Relaxed structures from a DFT study of SiC adsorbed on Ru(0001)

They can include metastable forms and reference structures, such as a clean host or a free molecule. Learned potentials proposed many of the starting structures, and made any amorphous part.

A slab (CRu64Si), relaxed in rev-vdW-DF2 with the first 32 atoms held:
66
Lattice="10.8425 0 0 -5.4212 9.3898 0 0 0 22.5" pbc="T T F"
Ru 0 1.565 6
Ru 2.711 1.565 6
Ru 5.421 1.565 6
Ru 8.132 1.565 6
Ru -1.355 3.912 6
Ru 1.355 3.912 6
Ru 4.066 3.912 6
Ru 6.777 3.912 6
Ru -2.711 6.26 6
Ru 0 6.26 6
Ru 2.711 6.26 6
Ru 5.421 6.26 6
Ru -4.066 8.607 6
Ru -1.355 8.607 6
Ru 1.355 8.607 6
Ru 4.066 8.607 6
Ru 1.355 0.783 8.138
Ru 4.066 0.783 8.138
Ru 6.777 0.783 8.138
Ru 9.487 0.783 8.138
Ru 0 3.13 8.138
Ru 2.711 3.13 8.138
Ru 5.421 3.13 8.138
Ru 8.132 3.13 8.138
Ru -1.355 5.477 8.138
Ru 1.355 5.477 8.138
Ru 4.066 5.477 8.138
Ru 6.777 5.477 8.138
Ru -2.711 7.825 8.138
Ru 0 7.825 8.138
Ru 2.711 7.825 8.138
Ru 5.421 7.825 8.138
Ru 6.776 3.903 10.231
Ru 0.016 6.26 10.247
Ru 0.005 1.563 10.273
Ru 2.719 1.562 10.267
Ru 5.428 1.572 10.277
Ru 8.133 1.555 10.261
Ru -1.351 3.91 10.291
Ru 1.359 3.911 10.275
Ru 4.086 3.902 10.28
Ru -2.706 6.254 10.286
Ru 2.708 6.26 10.272
Ru 5.42 6.258 10.258
Ru -4.059 8.6 10.273
Ru -1.348 8.599 10.274
Ru 1.36 8.592 10.272
Ru 4.078 8.603 10.272
Ru 6.775 0.725 12.323
Ru 1.361 0.782 12.328
Ru 4.076 0.79 12.338
Ru 9.478 0.785 12.331
Ru 0.021 3.115 12.347
Ru 2.727 3.132 12.337
Ru 1.357 5.466 12.327
Ru 4.023 5.499 12.325
Ru -2.707 7.846 12.346
Ru -0.002 7.823 12.327
Ru 2.723 7.831 12.33
Ru 5.424 7.813 12.332
Ru 5.362 3.09 12.431
Ru 8.21 3.078 12.389
Ru -1.333 5.487 12.391
Ru 6.775 5.569 12.388
C 6.763 3.902 13.533
Si -2.592 4.767 14.355

A slab (CRu64Si), relaxed in rev-vdW-DF2 with the first 32 atoms held:
66
Lattice="10.8425 0 0 -5.4212 9.3898 0 0 0 22.5" pbc="T T F"
Ru 0 1.565 6
Ru 2.711 1.565 6
Ru 5.421 1.565 6
Ru 8.132 1.565 6
Ru -1.355 3.912 6
Ru 1.355 3.912 6
Ru 4.066 3.912 6
Ru 6.777 3.912 6
Ru -2.711 6.26 6
Ru 0 6.26 6
Ru 2.711 6.26 6
Ru 5.421 6.26 6
Ru -4.066 8.607 6
Ru -1.355 8.607 6
Ru 1.355 8.607 6
Ru 4.066 8.607 6
Ru 1.355 0.783 8.138
Ru 4.066 0.783 8.138
Ru 6.777 0.783 8.138
Ru 9.487 0.783 8.138
Ru 0 3.13 8.138
Ru 2.711 3.13 8.138
Ru 5.421 3.13 8.138
Ru 8.132 3.13 8.138
Ru -1.355 5.477 8.138
Ru 1.355 5.477 8.138
Ru 4.066 5.477 8.138
Ru 6.777 5.477 8.138
Ru -2.711 7.825 8.138
Ru 0 7.825 8.138
Ru 2.711 7.825 8.138
Ru 5.421 7.825 8.138
Ru 5.426 6.245 10.24
Ru 0.007 1.563 10.259
Ru 2.719 1.576 10.254
Ru 5.429 1.558 10.272
Ru 8.137 1.575 10.254
Ru -1.35 3.905 10.276
Ru 1.364 3.905 10.271
Ru 4.074 3.913 10.279
Ru 6.783 3.911 10.278
Ru -2.709 6.256 10.273
Ru 0.007 6.257 10.262
Ru 2.722 6.256 10.271
Ru -4.061 8.598 10.272
Ru -1.351 8.608 10.267
Ru 1.365 8.608 10.269
Ru 4.074 8.599 10.27
Ru 4.047 0.783 12.325
Ru 6.8 0.786 12.326
Ru 2.736 3.146 12.331
Ru 5.421 3.119 12.33
Ru 8.116 3.142 12.334
Ru -1.349 5.482 12.327
Ru 1.353 5.484 12.327
Ru 4.07 5.496 12.33
Ru 6.78 5.496 12.327
Ru -2.673 7.806 12.335
Ru 0.002 7.826 12.323
Ru 2.676 7.801 12.335
Ru 1.451 0.763 12.416
Ru 9.395 0.757 12.415
Ru 0.005 3.214 12.393
Ru 5.423 7.836 12.439
C 5.425 9.356 13.662
Si 0.001 1.731 14.284
